Relaxed structures: amorphous In33Al29Sn22Zn16 oxide

A learned potential made each cell by melting and quenching, and DFT then relaxed it at 0 K.

A cell of the glass, with its volume free (Al11In13O60Sn9Zn6), relaxed in r2SCAN+rVV10:
99
Lattice="10.6709 0 0 0 10.6709 0 0 0 10.6709" pbc="T T T"
O 8.623 8.029 0.241
O 1.374 2.34 0.347
O 2.896 7.584 0.334
O 2.449 10.291 0.596
O 7.392 3.151 0.666
O 7.425 5.772 0.679
Sn 8.473 1.48 0.761
Sn 3.307 5.685 0.819
O 5.063 10.196 0.999
In 6.789 9.04 1.133
O 9.782 3.468 1.223
O 10.118 0.349 1.478
O 1.606 4.635 1.489
O 0.52 7.794 1.61
Al 8.442 4.606 1.661
O 4.868 4.835 1.783
Al 9.462 7.706 1.772
Zn 2.111 8.721 1.86
Al 6.284 5.877 2.034
O 9.539 5.986 2.216
In 3.816 0.503 2.25
O 5.866 7.548 2.327
O 7.527 0.863 2.433
In 0.795 2.652 2.468
O 8.492 8.864 2.655
O 3.022 6.391 2.834
In 0.859 5.917 3.011
O 7.373 4.936 3.078
O 2.224 1.4 3.184
O 3.042 9.482 3.303
Sn 9.206 10.589 3.417
O 9.868 1.798 3.575
Zn 4.182 4.882 3.611
O 5.005 1.483 3.755
In 4.368 7.932 3.765
Al 6.749 1.325 4.003
O 0.572 4.052 4.101
Zn 1.769 0.041 4.55
O 10.595 9.709 4.549
Zn 7.491 6.032 4.748
O 5.45 6.143 4.666
O 0.688 7.006 4.697
O 7.7 0.04 4.816
O 7.283 2.773 4.79
In 9.28 3.363 4.809
O 3.654 3.88 5.072
Al 4.184 2.169 5.182
O 5.147 9.412 5.178
Al 10.207 8.153 5.325
O 8.482 7.707 5.364
O 3.24 7.389 5.518
O 2.67 1.614 5.901
In 1.614 3.471 6.045
In 7.058 9.091 5.977
O 8.385 4.842 6.051
Al 4.562 6.087 6.236
O 2.171 9.825 6.206
O 10.426 2.36 6.272
Al 1.656 6.689 6.263
O 5.323 1.793 6.504
Zn 6.646 3.542 6.454
O 0.695 5.245 6.701
Sn 3.913 8.989 6.753
O 5.425 7.586 7.024
O 0.349 7.878 6.953
O 5.488 4.89 7.251
O 3.082 5.951 7.272
O 9.765 10.413 7.577
In 9.551 5.438 7.676
Sn 1.011 9.588 7.816
O 7.153 10.132 7.792
Al 6.126 0.959 7.934
Sn 9.538 1.825 7.915
In 3.382 1.52 8.002
O 7.557 2.227 7.965
O 2.577 3.364 8.026
O 4.572 10.417 8.115
O 2.722 8.563 8.444
O 8.339 7.503 8.457
Al 3.251 4.846 8.575
O 1.542 0.68 8.675
O 10.141 3.617 8.726
In 6.042 6.554 8.684
O 7.67 5.175 8.951
Sn 8.646 9.414 9.081
O 5.222 1.952 9.187
In 6.342 3.614 9.602
O 0.123 9.189 9.685
O 9.703 1.241 9.811
O 4.609 5.114 9.764
O 2.042 5.324 9.804
O 10.177 5.969 9.93
Al 8.446 6.479 10.034
In 4.037 9.227 10.048
O 5.803 8.067 10.055
Zn 0.96 7.391 10.27
Sn 0.491 4.097 10.386
O 7.666 10.506 10.484
Sn 0.79 0.452 10.575

A cell of the glass, with its volume free (Al11In13O59Sn8Zn7), relaxed in r2SCAN+rVV10:
98
Lattice="10.7066 0 0 0 10.7066 0 0 0 10.7066" pbc="T T T"
Al 0.509 0.546 0.062
O 2.609 3.969 0.114
O 7.651 5.529 0.145
O 9.777 7.062 0.23
Al 4.56 8.196 0.211
O 5.198 9.921 0.395
Zn 3.68 0.389 0.632
In 0.256 3.443 0.663
O 6.14 3.432 0.796
Zn 9.914 8.873 0.778
O 8.132 9.666 0.816
O 10.01 1.38 1.034
Zn 5.839 5.429 1.124
O 1.8 10.624 1.083
O 3.087 8.284 1.26
O 5.697 7.736 1.633
Sn 8.772 6.137 1.71
O 4.054 2 1.835
Al 3.062 3.558 1.828
Sn 6.447 9.676 1.945
O 6.992 1.041 2.02
O 10.447 5.099 2.016
Al 5.807 2.354 2.109
Al 8.753 1.303 2.276
O 4.013 4.943 2.306
O 0.314 8.634 2.318
Al 1.966 9.246 2.273
O 1.432 3.186 2.402
O 8.935 3.003 2.717
In 3.936 6.956 2.717
O 7.105 5.556 2.774
O 4.963 10.134 3.409
O 9.381 0.215 3.492
Zn 3.676 0.822 3.497
O 9.092 7.11 3.491
Zn 0.476 0.699 3.655
Sn 10.592 3.974 3.722
O 2.291 7.918 3.747
O 7.191 9 3.665
O 5.879 2.985 3.761
Zn 7.561 3.882 3.833
O 2.09 10.416 3.753
Sn 0.291 7.463 4.003
In 7.098 6.862 4.459
O 4.923 7.094 4.536
O 3.359 2.333 4.565
O 0.309 2.315 4.699
O 0.811 5.608 4.741
O 9.058 4.562 4.862
Al 5.905 9.674 4.905
In 8.669 9.79 5.092
Al 4.827 3.037 5.178
O 6.929 0.404 5.344
Zn 2.746 9.128 5.298
O 10.536 8.828 5.429
O 4.214 4.579 5.871
O 6.932 5.28 5.918
Al 4.098 6.34 5.865
O 7.023 8.427 5.922
In 1.838 2.123 6.011
O 4.532 9.577 6.1
O 2.551 7.029 6.356
Al 8.45 4.535 6.543
O 5.919 2.724 6.613
O 8.713 2.77 6.815
In 0.909 5.672 6.981
Sn 7.334 1.286 7.099
O 3.521 1.703 7.127
O 0.534 0.99 7.225
O 2.3 9.628 7.327
O 8.746 10.39 7.281
Sn 5.638 4.623 7.438
O 9.603 5.583 7.401
O 4.972 6.581 7.412
O 1.309 3.64 7.472
In 0.065 9.718 7.562
In 6.107 8.295 7.75
Sn 4.057 10.637 7.879
O 0.479 7.74 8.136
O 6.103 10.528 8.127
In 10.23 2.503 8.251
O 7.394 4.614 8.35
Sn 2.486 7.81 8.264
In 2.769 2.67 8.924
O 4.392 4.073 8.899
O 2.265 5.954 8.894
O 7.692 8.102 9.01
O 7.98 1.576 9.118
O 4.139 8.663 9.082
In 8.857 6.339 9.206
O 3.511 0.848 9.543
In 8.092 10.154 9.492
O 9.686 3.921 9.808
O 10.341 10.045 9.81
O 0.953 1.994 9.853
Al 3.489 5.233 9.904
In 7.631 3.449 10.118
O 4.563 6.406 10.55

A cell of the glass, with its volume free (Al12In12O60Sn9Zn6), relaxed in r2SCAN+rVV10:
99
Lattice="10.7426 0 0 0 10.7426 0 0 0 10.7426" pbc="T T T"
O 3.864 0.872 0.037
Sn 9.093 7.685 0.257
O 3.351 8.926 0.402
O 2.363 6.283 0.49
O 9.381 1.465 0.553
Zn 4.667 2.64 0.745
Al 0.922 5.099 0.666
Al 3.728 5.145 0.741
O 10.327 3.933 1.02
Zn 6.842 5.146 1.127
O 10.681 6.64 1.13
Sn 1.524 8.038 1.068
O 5.919 9.395 1.191
O 6.247 1.653 1.269
O 2.308 4.068 1.494
O 1.307 10.107 1.488
O 7.805 6.759 1.561
O 8.887 9.157 1.636
Sn 4.262 10.461 1.576
O 5.067 4.516 1.792
In 9.983 0.176 2.109
O 7.951 3.689 2.281
O 3.565 1.462 2.543
Zn 7.3 8.667 2.604
Al 7.045 2.238 2.711
Al 2.204 2.731 2.652
O 0.567 2.054 2.792
Sn 9.857 3.433 2.962
Zn 8.923 6.47 3.099
O 1.641 7.733 3.061
O 3.81 9.465 3.209
O 8.281 1.152 3.321
O 10.585 5.29 3.458
Zn 5.9 4.698 3.662
In 1.884 9.747 3.879
O 10.649 10.095 3.872
O 5.931 2.748 3.954
O 6.16 8.053 3.957
Al 0.853 6.605 4.139
O 2.869 3.225 4.203
O 5.777 0.185 4.343
O 7.595 5.687 4.349
Al 5.061 9.283 4.41
Sn 4.274 1.734 4.556
Al 7.563 0.454 4.812
O 10.058 7.31 4.817
O 4.806 5.624 4.885
O 8.175 9.606 4.941
O 9.533 3.379 4.952
O 2.799 0.49 5.168
O 1.929 6.123 5.416
In 9.248 5.378 5.611
Sn 9.983 9.26 5.605
In 3.315 4.529 5.745
In 6.273 6.782 5.782
O 1.445 9.027 5.904
O 4.377 8.797 5.962
O 7.867 1.562 6.196
O 4.49 2.732 6.322
O 10.462 0.291 6.48
In 9.881 2.302 6.735
In 2.859 7.501 6.735
Sn 1.725 0.364 6.89
O 5.536 0.306 7.009
O 7.968 6.22 7.111
O 6.888 8.431 7.074
Sn 6.238 2.167 7.163
O 1.159 2.312 7.172
O 10.284 4.703 7.287
Al 5.474 9.355 7.252
O 6.672 4.068 7.532
O 4.688 6.558 7.493
O 9.645 8.595 7.552
O 2.597 4.643 7.692
Al 0.99 5.295 8.133
O 1.32 7.021 8.138
Al 8.157 7.728 8.1
O 3.061 0.998 8.323
O 1.462 9.762 8.429
In 8.529 4.768 8.637
Al 0.338 8.405 8.565
In 5.25 5.033 8.797
In 2.391 2.913 8.864
O 4.756 9.242 8.85
Zn 4.761 0.468 9.036
O 9.262 2.78 9.018
O 6.182 1.743 9.123
O 9.3 6.659 9.273
O 0.811 4.461 9.697
O 7.371 8.162 9.754
O 3.97 3.893 10.088
O 7.112 4.34 10.16
In 1.947 10.708 10.206
O 1.194 1.864 10.255
O 0.11 8.668 10.305
Al 10.437 2.712 10.444
Sn 5.399 8.215 10.391
In 7.619 2.219 10.462
O 5.032 6.298 10.591

A cell of the glass, with its volume free (Al11In13O58Sn8Zn6), relaxed in r2SCAN+rVV10:
96
Lattice="10.4804 0 0 0 10.4804 0 0 0 10.4804" pbc="T T T"
O 6.259 2.083 0.033
Al 3.76 0.175 0.14
O 3.656 4.293 0.068
O 2.378 9.468 0.114
Sn 6.001 8.602 0.186
In 0.502 10.441 0.532
O 7.472 9.958 0.594
O 1.594 6.845 0.936
Sn 2.584 2.802 0.987
Sn 4.905 5.679 0.977
O 1.036 4.261 1.1
O 6.502 6.906 1.138
Al 2.937 8.072 1.303
O 4.547 9.256 1.433
Zn 6.85 3.134 1.518
O 8.439 4.278 1.453
O 3.754 1.159 1.685
In 8.472 6.306 1.75
O 1.226 1.546 1.864
In 9.955 2.861 1.863
Al 8.316 9.985 2.152
O 8.399 1.49 2.27
O 10.077 9.923 2.271
O 5.646 4.498 2.406
O 3.592 6.637 2.408
Zn 5.399 0.139 2.595
O 8.342 8.13 2.644
O 3.075 3.778 2.671
Sn 1.882 5.454 2.774
O 2.08 8.803 2.785
O 5.858 2.055 3.02
O 10.464 6.193 3.031
In 2.442 0.402 3.276
Al 4.613 3.289 3.462
In 0.091 8.306 3.49
O 7.121 10.078 3.497
O 10.447 3.267 3.939
Sn 7.576 1.715 4.089
O 5.833 7.405 4.113
Zn 4.017 7.992 4.06
O 4.251 10.022 4.116
Al 7.395 8.33 4.269
O 3.572 2.041 4.559
Zn 9.651 4.936 4.605
O 7.774 3.63 4.836
O 2.301 5.259 4.762
In 6.39 5.511 4.771
O 8.193 6.492 4.844
O 4.962 4.096 4.982
O 9.183 8.765 4.989
O 1.534 0.154 5.159
Al 4.641 0.821 5.286
O 8.923 0.935 5.326
O 2.603 8.025 5.507
O 6.272 1.303 5.586
In 0.295 1.849 5.562
O 0.073 6.375 5.807
O 6.982 8.953 6.024
In 3.184 3.577 6.099
Al 9.118 7.315 6.21
Al 2.572 9.641 6.242
Al 8.396 10.066 6.371
Sn 1.917 6.379 6.451
In 6.622 3.094 6.645
O 4.136 10.403 6.694
O 1.28 3.136 6.827
O 6.579 5.205 6.959
O 3.363 5.309 7.308
O 9.37 8.842 7.34
O 4.691 2.723 7.383
O 10.229 0.939 7.587
Sn 5.767 9.464 7.614
O 4.439 7.958 7.666
O 7.388 0.208 7.829
O 8.749 6.595 7.799
O 1.797 9.445 7.774
In 5.125 6.103 8.094
Al 0.158 9.823 8.085
O 7.958 2.939 8.252
Zn 0.081 2.624 8.466
O 1.452 6.838 8.468
In 8.106 4.931 8.804
Zn 2.849 8.209 8.928
Al 8.809 7.954 8.973
O 6.979 8.154 8.964
O 10.188 4.375 9.099
In 4.833 2.977 9.354
O 5.013 10.046 9.481
In 7.919 1.194 9.595
O 9.988 9.245 9.628
O 6.02 4.992 9.67
O 3.053 1.694 9.817
Sn 0.65 5.825 10.016
O 9.873 1.682 10.329
O 9.254 6.692 10.292
O 4.154 7.288 10.339

A cell of the glass, with its volume free (Al11In13O60Sn9Zn6), relaxed in r2SCAN+rVV10:
99
Lattice="10.6378 0 0 0 10.6378 0 0 0 10.6378" pbc="T T T"
Al 4.004 6.903 0.266
O 9.579 3.287 0.788
Sn 5.203 3.902 0.794
O 8.675 5.73 0.793
In 1.737 4.658 1.024
In 6.956 6.982 1.018
Sn 6.78 0.793 1.071
Al 9.898 1.593 1.132
In 2.432 1.548 1.417
O 5.029 7.757 1.474
O 2.156 9.248 1.609
O 2.751 6.384 1.71
O 10.61 7.627 1.732
Al 9.448 4.616 1.921
O 6.099 2.49 2.023
O 3.451 3.536 2.045
O 8.505 1.033 2.099
O 5.682 5.387 2.154
O 0.57 1.397 2.323
Al 1.671 7.739 2.419
In 4.286 9.467 2.35
O 6.233 10.264 2.645
O 3.778 0.789 2.687
O 0.369 4.865 2.663
O 7.886 7.512 2.861
O 8.078 4.407 3.01
Sn 4.12 6.036 3.395
Al 9.769 7.845 3.357
In 7.731 2.424 3.54
O 3.348 7.965 3.466
In 4.481 2.439 3.748
Zn 7.489 9.345 3.676
O 9.384 9.494 3.899
O 0.821 7.638 3.995
Sn 7.406 5.89 4.105
In 10.516 0.614 4.157
O 9.532 2.604 4.411
O 5.723 6.901 4.534
O 4.652 4.354 4.566
Zn 0.547 5.491 4.561
O 9.258 6.587 4.67
O 2.532 5.891 4.792
O 6.33 1.938 4.954
O 1.611 10.284 4.954
In 2.378 8.332 5.253
O 3.909 1.461 5.547
O 4.429 9.072 5.638
O 1.095 2.41 5.67
O 7.051 9.303 5.688
O 7.412 4.984 5.905
In 5.493 0.197 6.093
O 9.47 0.63 6.086
Al 5.668 7.846 6.068
Sn 2.187 0.961 6.318
In 3.462 4.891 6.318
Sn 9.864 2.764 6.393
Zn 6.454 3.307 6.438
O 10.504 4.835 6.435
Al 8.594 9.826 6.554
In 8.926 6.359 6.784
O 9.628 8.463 7.042
O 4.488 6.738 7.073
O 1.798 8.044 7.185
O 6.928 7.26 7.412
O 8.107 2.728 7.453
O 5.027 4.111 7.581
O 0.989 0.033 7.747
O 5.794 1.404 7.844
O 2.213 4.663 7.909
Al 0.474 8.959 7.858
O 2.896 1.74 8.121
Zn 3.475 8.075 8.14
O 4.755 9.62 8.148
O 7.843 10.358 8.083
O 0.018 2.984 8.337
Al 0.477 4.791 8.364
Sn 5.831 5.741 8.405
Al 7.479 1.415 8.457
O 9.371 5.588 8.67
Zn 3.35 3.628 9.075
In 6.649 8.918 9.101
Sn 4.39 0.701 9.193
Sn 1.046 1.483 9.206
O 0.461 8.696 9.59
O 5.532 7.143 9.774
Zn 8.534 4.18 9.957
O 6.605 4.583 9.954
O 0.773 5.518 10.042
O 3.006 7.992 9.993
O 2.577 0.201 10.196
O 7.564 1.749 10.155
O 4.499 2.394 10.277
O 10.392 0.674 10.397
O 3.951 5.15 10.376
In 9.942 7.106 10.405
O 8.077 8.24 10.413
O 1.813 2.849 10.525
Al 1.871 9.207 10.53
O 5.584 10.327 10.552

A cell of the glass, with its volume free (Al11In13O58Sn8Zn6), relaxed in r2SCAN+rVV10:
96
Lattice="10.7882 0 0 0 10.7882 0 0 0 10.7882" pbc="T T T"
O 4.118 3.238 0.081
O 5.109 8.105 0.123
O 2.225 8.404 0.169
Al 10.523 4.448 0.385
In 2.354 6.329 0.459
O 0.219 2.699 0.56
O 4.821 0.197 0.689
Sn 3.232 1.499 0.692
O 9.647 9.075 1.143
Al 7.271 4.037 1.343
In 3.776 9.235 1.337
O 9.012 3.95 1.511
O 0.61 5.592 1.535
Zn 5.627 6.915 1.476
Zn 8.315 7.764 1.476
O 2.292 10.76 1.64
O 6.185 2.738 2.011
In 4.377 4.118 1.952
In 0.431 10.034 2.013
O 3.763 6.204 2.089
O 2.71 2.669 2.22
O 6.358 5.266 2.282
O 6.822 7.974 2.621
In 10.074 2.634 2.738
O 9.103 6.49 2.696
Al 0.011 6.611 2.818
O 0.839 8.186 2.912
O 10.188 0.624 3.146
O 4.356 9.127 3.275
O 6.951 0.158 3.824
Sn 6.164 1.944 3.839
In 7.45 6.253 3.837
O 4.173 1.179 4.001
O 3.802 4.178 3.99
O 0.754 3.356 4.128
O 8.36 2.545 4.184
Sn 2.657 2.581 4.276
In 4.033 6.189 4.331
In 6.242 9.054 4.354
Al 3.678 10.278 4.399
O 0.421 6.409 4.512
O 1.973 9.953 4.487
Al 1.27 8.2 4.655
In 8.821 0.408 4.794
O 5.802 7.077 4.944
O 8.271 9.039 5.206
O 5.929 3.18 5.312
O 2.727 7.46 5.28
In 0.317 4.769 5.636
O 7.741 5.394 5.616
O 4.69 9.853 5.81
Zn 1.209 10.762 6.025
O 2.205 1.871 6.087
Sn 7.759 3.459 6.091
O 0.394 8.62 6.138
O 10.218 0.449 6.302
O 4.119 5.551 6.483
O 7.725 1.441 6.59
O 9.701 3.761 6.661
Zn 6.006 5.892 6.655
Sn 9.355 8.468 6.745
Al 2.882 6.685 6.859
Zn 10.341 2.085 7.24
O 1.458 5.665 7.252
Al 4.05 9.566 7.396
O 9.058 6.705 7.636
O 2.549 10.547 7.559
O 6.953 4.241 7.893
O 3.407 7.97 7.946
Al 2.569 1.652 7.975
O 8.64 9.727 8.094
O 3.672 3.029 8.159
Sn 7.812 0.795 8.45
O 6.158 6.832 8.405
O 0.969 2.196 8.525
In 0.045 6.246 8.72
Zn 2.722 4.526 8.81
O 5.096 9.53 8.802
O 0.064 8.33 9.007
O 5.988 1.332 9.089
O 9.208 1.986 9.077
In 5.456 3.369 9.185
Sn 7.723 5.817 9.177
Al 4.736 7.529 9.243
In 1.675 9.703 9.41
O 2.723 0.814 9.712
O 3.783 6.006 9.695
O 9.488 5.064 9.823
Al 10.745 1.72 9.91
O 1.225 5.013 9.982
Sn 9.232 9.234 10.013
Al 5.766 10.58 10.059
O 7.55 10.455 10.224
O 10.761 10.751 10.194
O 8.19 7.477 10.327
O 6.737 4.539 10.516
